Relaxed structures from a DFT study of these cases:
- Pd in place of one Si atom in the top plane of the Si-terminated tetragonal MoSi2(112) surface
- Pd in place of one Si atom 0.5 Å below the Si-terminated tetragonal MoSi2(112) surface
- Pd in place of one Si atom 2.5 Å below the Si-terminated tetragonal MoSi2(112) surface
- Pd in place of one Si atom 4.4 Å below the Si-terminated tetragonal MoSi2(112) surface

They can include metastable forms, forms that only their symmetry keeps from distorting, and reference structures, such as a clean host or a free molecule. Many lattices were held, and may come from another functional. Learned potentials proposed many of the starting structures, and made any amorphous part.

A slab (20 Mo, 1 Pd and 47 Si atoms), relaxed in rev-vdW-DF2 with the first 20 atoms held:
68
Lattice="9.0932 0 0 -4.5466 9.0856 0 0 0 24" pbc="T T F"
Si 2.273 3.452 5.5
Si 6.82 3.452 5.5
Si -2.273 7.995 5.5
Si 2.273 7.995 5.5
Si 0 2.289 6.172
Si 4.546 2.289 6.172
Si 0 6.832 6.172
Si 4.546 6.832 6.172
Mo 2.273 1.168 6.82
Mo 6.82 1.168 6.82
Mo -2.273 5.711 6.82
Mo 2.273 5.711 6.82
Si 0 0.047 7.468
Si 4.546 0.047 7.468
Si 0 4.59 7.468
Si 4.546 4.59 7.468
Si 2.273 3.426 8.141
Si 6.82 3.426 8.141
Si -2.273 7.969 8.141
Si 2.273 7.969 8.141
Mo 0.001 2.294 8.793
Mo 4.547 2.295 8.793
Mo -0.001 6.836 8.788
Mo 4.549 6.835 8.788
Si 2.273 1.16 9.401
Si 6.82 1.163 9.404
Si -2.273 5.704 9.403
Si 2.273 5.702 9.4
Si -0.001 0.006 10.098
Si 4.549 0.007 10.098
Si 0.006 4.549 10.109
Si 4.544 4.549 10.107
Mo 2.273 3.421 10.749
Mo 6.822 3.423 10.741
Mo -2.273 7.964 10.743
Mo 2.274 7.961 10.731
Si 0.005 2.304 11.439
Si 4.539 2.304 11.44
Si 0 6.843 11.436
Si 4.543 6.842 11.433
Si 2.274 1.144 12.074
Si 6.82 1.142 12.076
Si -2.271 5.683 12.086
Si 2.274 5.673 12.056
Mo -0.004 0.009 12.705
Mo 4.553 0.009 12.703
Mo -0.005 4.557 12.735
Mo 4.553 4.558 12.729
Si 6.81 3.399 13.289
Si -2.272 7.948 13.298
Si 2.266 7.949 13.277
Si 2.28 3.401 13.396
Si 0.037 2.299 14.208
Si 4.516 2.304 14.23
Si -0.012 6.801 14.184
Si 4.567 6.805 14.178
Mo 2.276 1.1 14.594
Mo 6.822 1.127 14.628
Mo 2.275 5.709 14.585
Mo -2.276 5.645 14.653
Si 0.02 0.042 15.292
Si 4.564 0.033 15.288
Si 0.147 4.521 15.404
Si 4.437 4.541 15.389
Si 6.906 3.36 15.723
Si 2.351 7.889 15.734
Si -2.218 7.891 15.758
Pd 2.309 3.45 16.111

A slab (20 Mo, 1 Pd and 47 Si atoms), relaxed in rev-vdW-DF2 with the first 20 atoms held:
68
Lattice="9.0932 0 0 -4.5466 9.0856 0 0 0 24" pbc="T T F"
Si 2.273 3.452 5.5
Si 6.82 3.452 5.5
Si -2.273 7.995 5.5
Si 2.273 7.995 5.5
Si 0 2.289 6.172
Si 4.546 2.289 6.172
Si 0 6.832 6.172
Si 4.546 6.832 6.172
Mo 2.273 1.168 6.82
Mo 6.82 1.168 6.82
Mo -2.273 5.711 6.82
Mo 2.273 5.711 6.82
Si 0 0.047 7.468
Si 4.546 0.047 7.468
Si 0 4.59 7.468
Si 4.546 4.59 7.468
Si 2.273 3.426 8.141
Si 6.82 3.426 8.141
Si -2.273 7.969 8.141
Si 2.273 7.969 8.141
Mo 0.001 2.295 8.793
Mo 4.547 2.294 8.793
Mo -0.001 6.836 8.788
Mo 4.549 6.835 8.789
Si 2.273 1.16 9.401
Si 6.82 1.162 9.404
Si -2.273 5.704 9.403
Si 2.273 5.701 9.4
Si -0.002 0.006 10.098
Si 4.549 0.007 10.099
Si 0.005 4.548 10.107
Si 4.543 4.549 10.109
Mo 2.274 3.421 10.749
Mo 6.818 3.422 10.74
Mo -2.272 7.965 10.744
Mo 2.271 7.961 10.73
Si 0.006 2.303 11.441
Si 4.54 2.304 11.439
Si 0.002 6.84 11.434
Si 4.545 6.844 11.438
Si 2.272 1.143 12.076
Si 6.821 1.142 12.076
Si -2.275 5.682 12.086
Si 2.274 5.673 12.056
Mo 4.551 0.008 12.707
Mo 9.088 0.009 12.702
Mo -0.007 4.556 12.73
Mo 4.552 4.559 12.735
Si 6.828 3.398 13.288
Si -2.274 7.948 13.299
Si 2.275 7.948 13.278
Si 2.264 3.4 13.395
Si 0.031 2.31 14.242
Si 4.513 2.293 14.206
Si -0.02 6.806 14.175
Si 4.557 6.799 14.185
Mo 2.273 1.1 14.597
Mo 6.82 1.126 14.626
Mo 2.271 5.709 14.584
Mo -2.272 5.644 14.653
Si -0.009 0.036 15.282
Si 4.537 0.036 15.3
Si 4.386 4.508 15.407
Si 0.097 4.557 15.39
Si 6.701 3.36 15.72
Si 2.237 7.889 15.735
Si -2.295 7.889 15.757
Pd 2.213 3.449 16.113

A slab (20 Mo, 1 Pd and 47 Si atoms), relaxed in rev-vdW-DF2 with the first 20 atoms held:
68
Lattice="9.0932 0 0 -4.5466 9.0856 0 0 0 24" pbc="T T F"
Si 2.273 3.452 5.5
Si 6.82 3.452 5.5
Si -2.273 7.995 5.5
Si 2.273 7.995 5.5
Si 0 2.289 6.172
Si 4.546 2.289 6.172
Si 0 6.832 6.172
Si 4.546 6.832 6.172
Mo 2.273 1.168 6.82
Mo 6.82 1.168 6.82
Mo -2.273 5.711 6.82
Mo 2.273 5.711 6.82
Si 0 0.047 7.468
Si 4.546 0.047 7.468
Si 0 4.59 7.468
Si 4.546 4.59 7.468
Si 2.273 3.426 8.141
Si 6.82 3.426 8.141
Si -2.273 7.969 8.141
Si 2.273 7.969 8.141
Mo 0.002 2.293 8.79
Mo 4.545 2.294 8.791
Mo -0.003 6.836 8.784
Mo 4.551 6.836 8.79
Si 2.272 1.163 9.406
Si 6.822 1.161 9.406
Si -2.277 5.702 9.399
Si 2.276 5.7 9.402
Si 0 0.005 10.103
Si 4.549 0.017 10.098
Si 0.003 4.541 10.103
Si 4.545 4.547 10.103
Mo 6.829 3.418 10.735
Mo 2.275 7.964 10.737
Mo 2.267 3.42 10.76
Mo -2.273 7.974 10.751
Si 0.005 2.294 11.44
Si 4.538 2.313 11.444
Si 0.005 6.834 11.366
Si 4.541 6.841 11.433
Si 6.821 1.138 12.078
Si 2.278 1.152 12.083
Si -2.28 5.69 12.073
Si 2.28 5.667 12.08
Mo 4.558 0.005 12.707
Mo -0.01 4.566 12.712
Mo 4.56 4.564 12.695
Mo 4.538 9.084 12.734
Si 6.788 3.404 13.286
Si 2.27 7.93 13.321
Si -2.264 7.963 13.338
Si 2.283 3.416 13.456
Si -0.011 6.792 13.909
Si 0.039 2.301 14.207
Si 4.53 2.345 14.218
Si 4.565 6.801 14.176
Mo 2.274 1.086 14.587
Mo 6.819 1.121 14.618
Mo -2.27 5.671 14.63
Mo 2.287 5.691 14.631
Si 0.011 0.051 15.318
Si 4.55 0.147 15.324
Si 4.512 4.584 15.346
Si 0.113 4.564 15.379
Si 7.094 3.344 15.702
Si -2.229 7.887 15.82
Si 2.288 7.901 15.796
Pd 0.041 6.951 16.278

A slab (20 Mo, 1 Pd and 47 Si atoms), relaxed in rev-vdW-DF2 with the first 20 atoms held:
68
Lattice="9.0932 0 0 -4.5466 9.0856 0 0 0 24" pbc="T T F"
Si 2.273 3.452 5.5
Si 6.82 3.452 5.5
Si -2.273 7.995 5.5
Si 2.273 7.995 5.5
Si 0 2.289 6.172
Si 4.546 2.289 6.172
Si 0 6.832 6.172
Si 4.546 6.832 6.172
Mo 2.273 1.168 6.82
Mo 6.82 1.168 6.82
Mo -2.273 5.711 6.82
Mo 2.273 5.711 6.82
Si 0 0.047 7.468
Si 4.546 0.047 7.468
Si 0 4.59 7.468
Si 4.546 4.59 7.468
Si 2.273 3.426 8.141
Si 6.82 3.426 8.141
Si -2.273 7.969 8.141
Si 2.273 7.969 8.141
Mo 0 2.296 8.791
Mo 4.547 2.293 8.793
Mo 0 6.836 8.79
Mo 4.547 6.836 8.788
Si 2.274 1.159 9.404
Si 6.819 1.159 9.403
Si -2.272 5.703 9.403
Si 2.272 5.702 9.403
Si 0 0.007 10.099
Si 4.547 0.001 10.103
Si 4.548 4.546 10.098
Si 0.001 4.557 10.122
Mo 2.27 3.419 10.744
Mo 6.824 3.418 10.743
Mo -2.276 7.963 10.737
Mo 2.277 7.963 10.736
Si 0 2.306 11.428
Si 4.546 2.296 11.438
Si 4.548 6.838 11.429
Si 0.001 6.838 11.452
Si 2.275 1.14 12.082
Si 6.818 1.14 12.08
Si -2.268 5.68 12.065
Si 2.269 5.68 12.065
Mo -0.001 0.018 12.703
Mo 4.546 0.004 12.717
Mo 0.001 4.555 12.734
Mo 4.547 4.555 12.692
Si 2.314 3.409 13.317
Si 6.781 3.406 13.317
Si -2.253 7.927 13.293
Si 2.267 7.927 13.291
Si -0.001 2.278 14.111
Si 4.539 6.834 14.178
Si 4.546 2.296 14.273
Si -0.006 6.737 14.252
Mo 2.269 1.106 14.626
Mo 6.821 1.108 14.622
Mo -2.355 5.652 14.598
Mo 2.356 5.655 14.6
Si 9.065 0.053 15.301
Si 4.546 4.541 15.311
Si -0.024 9.081 15.295
Si 1.975 3.359 15.735
Si 7.108 3.362 15.741
Si -2.471 7.868 15.734
Si 2.257 7.874 15.739
Pd -0.002 4.681 15.759

A slab (20 Mo, 1 Pd and 47 Si atoms), relaxed in rev-vdW-DF2 with the first 20 atoms held:
68
Lattice="9.0932 0 0 -4.5466 9.0856 0 0 0 24" pbc="T T F"
Si 2.273 3.452 5.5
Si 6.82 3.452 5.5
Si -2.273 7.995 5.5
Si 2.273 7.995 5.5
Si 0 2.289 6.172
Si 4.546 2.289 6.172
Si 0 6.832 6.172
Si 4.546 6.832 6.172
Mo 2.273 1.168 6.82
Mo 6.82 1.168 6.82
Mo -2.273 5.711 6.82
Mo 2.273 5.711 6.82
Si 0 0.047 7.468
Si 4.546 0.047 7.468
Si 0 4.59 7.468
Si 4.546 4.59 7.468
Si 2.273 3.426 8.141
Si 6.82 3.426 8.141
Si -2.273 7.969 8.141
Si 2.273 7.969 8.141
Mo 0.001 2.294 8.787
Mo 4.547 2.295 8.784
Mo 0.008 6.836 8.786
Mo 4.539 6.835 8.783
Si 2.274 1.155 9.407
Si 6.82 1.164 9.405
Si -2.274 5.702 9.414
Si 2.274 5.701 9.406
Si 0.004 0.005 10.102
Si 4.547 0.008 10.099
Si 0.002 4.554 10.106
Si 4.546 4.553 10.105
Mo 2.271 3.41 10.74
Mo 6.82 3.43 10.745
Mo -2.272 7.956 10.691
Mo 2.273 7.967 10.745
Si 0.002 2.292 11.425
Si 4.546 2.296 11.424
Si 4.581 6.85 11.446
Si -0.026 6.856 11.447
Si 2.28 1.067 12.108
Si 6.814 1.157 12.068
Si 2.272 5.675 12.063
Si -2.278 5.7 12.153
Mo 4.588 0.048 12.701
Mo 9.065 0.035 12.713
Mo 0.003 4.538 12.722
Mo 4.535 4.542 12.717
Si 2.272 3.376 13.289
Si 6.814 3.385 13.322
Si 2.3 7.928 13.292
Pd -2.263 7.816 13.482
Si -0.034 2.285 14.196
Si 4.527 2.287 14.211
Si -0.073 6.761 14.156
Si 4.546 6.778 14.18
Mo 6.808 1.087 14.629
Mo 2.259 5.644 14.622
Mo 2.254 1.162 14.656
Mo -2.297 5.472 14.801
Si 4.403 0.026 15.302
Si 8.974 0.03 15.317
Si -0.026 4.544 15.336
Si 4.457 4.533 15.324
Si 1.848 7.842 15.721
Si 6.62 3.23 15.813
Si 2.115 3.337 15.76
Si -2.768 7.816 15.837

A slab (20 Mo, 1 Pd and 47 Si atoms), relaxed in rev-vdW-DF2 with the first 20 atoms held:
68
Lattice="9.0932 0 0 -4.5466 9.0856 0 0 0 24" pbc="T T F"
Si 2.273 3.452 5.5
Si 6.82 3.452 5.5
Si -2.273 7.995 5.5
Si 2.273 7.995 5.5
Si 0 2.289 6.172
Si 4.546 2.289 6.172
Si 0 6.832 6.172
Si 4.546 6.832 6.172
Mo 2.273 1.168 6.82
Mo 6.82 1.168 6.82
Mo -2.273 5.711 6.82
Mo 2.273 5.711 6.82
Si 0 0.047 7.468
Si 4.546 0.047 7.468
Si 0 4.59 7.468
Si 4.546 4.59 7.468
Si 2.273 3.426 8.141
Si 6.82 3.426 8.141
Si -2.273 7.969 8.141
Si 2.273 7.969 8.141
Mo 0.001 2.295 8.785
Mo 4.546 2.293 8.787
Mo 0.008 6.836 8.784
Mo 4.539 6.836 8.784
Si 2.272 1.155 9.407
Si 6.821 1.164 9.405
Si -2.273 5.703 9.415
Si 2.274 5.702 9.407
Si 0.003 0.007 10.098
Si 4.545 0.006 10.103
Si 0.004 4.554 10.106
Si 4.547 4.554 10.105
Mo 2.276 3.41 10.741
Mo 6.82 3.43 10.745
Mo -2.273 7.957 10.692
Mo 2.273 7.968 10.745
Si 0 2.296 11.424
Si 4.545 2.293 11.426
Si -0.034 6.851 11.447
Si 4.574 6.857 11.448
Si 2.269 1.069 12.108
Si 6.826 1.156 12.068
Si 2.277 5.675 12.063
Si -2.269 5.697 12.153
Mo 4.574 0.034 12.713
Mo 9.053 0.049 12.699
Mo 0.012 4.542 12.72
Mo 4.544 4.539 12.718
Si 2.278 3.377 13.289
Si 6.825 3.385 13.325
Si 2.248 7.928 13.292
Pd -2.291 7.812 13.484
Si 0.019 2.288 14.207
Si 4.579 2.285 14.199
Si 0.001 6.777 14.175
Si 4.619 6.758 14.176
Mo 6.835 1.086 14.627
Mo 2.288 5.643 14.62
Mo 2.297 1.16 14.655
Mo -2.249 5.469 14.806
Si 0.145 0.026 15.299
Si 4.671 0.022 15.315
Si 0.08 4.532 15.328
Si 4.562 4.529 15.33
Si 2.703 7.84 15.723
Si 6.984 3.228 15.821
Si 2.371 3.339 15.761
Si -1.774 7.815 15.839

A slab (20 Mo, 1 Pd and 47 Si atoms), relaxed in rev-vdW-DF2 with the first 20 atoms held:
68
Lattice="9.0932 0 0 -4.5466 9.0856 0 0 0 24" pbc="T T F"
Si 2.273 3.452 5.5
Si 6.82 3.452 5.5
Si -2.273 7.995 5.5
Si 2.273 7.995 5.5
Si 0 2.289 6.172
Si 4.546 2.289 6.172
Si 0 6.832 6.172
Si 4.546 6.832 6.172
Mo 2.273 1.168 6.82
Mo 6.82 1.168 6.82
Mo -2.273 5.711 6.82
Mo 2.273 5.711 6.82
Si 0 0.047 7.468
Si 4.546 0.047 7.468
Si 0 4.59 7.468
Si 4.546 4.59 7.468
Si 2.273 3.426 8.141
Si 6.82 3.426 8.141
Si -2.273 7.969 8.141
Si 2.273 7.969 8.141
Mo -0.001 2.3 8.721
Mo 4.548 2.294 8.777
Mo -0.001 6.831 8.787
Mo 4.547 6.843 8.78
Si 2.253 1.172 9.419
Si 6.84 1.171 9.419
Si -2.267 5.699 9.405
Si 2.269 5.7 9.405
Si 4.548 0.003 10.104
Si 0.001 4.469 10.149
Si 4.548 4.564 10.093
Si 0.001 0.057 10.162
Mo 2.342 3.445 10.718
Mo 6.754 3.443 10.724
Mo -2.269 7.953 10.741
Mo 2.266 7.952 10.74
Si 4.55 2.272 11.436
Si 0.002 6.836 11.429
Si 4.547 6.821 11.422
Pd 0.01 2.212 11.534
Si 2.215 1.128 12.082
Si 6.884 1.129 12.086
Si -2.279 5.676 12.078
Si 2.275 5.677 12.078
Mo 4.543 4.529 12.722
Mo -0.001 9.081 12.736
Mo -0.005 4.636 12.76
Mo 4.539 8.941 12.827
Si 2.278 3.387 13.266
Si 6.84 3.384 13.275
Si -2.252 7.919 13.299
Si 2.265 7.917 13.306
Si -0.031 2.221 14.104
Si 4.52 2.261 14.176
Si -0.026 6.817 14.214
Si 4.518 6.774 14.181
Mo 2.283 1.078 14.646
Mo 6.8 1.082 14.661
Mo -2.275 5.626 14.653
Mo 2.256 5.622 14.653
Si -0.082 4.568 15.343
Si 4.465 4.558 15.338
Si 4.484 0.025 15.351
Si 9.026 0.037 15.403
Si 1.915 3.274 15.705
Si 6.549 3.304 15.731
Si -2.544 7.836 15.74
Si 2.019 7.825 15.755
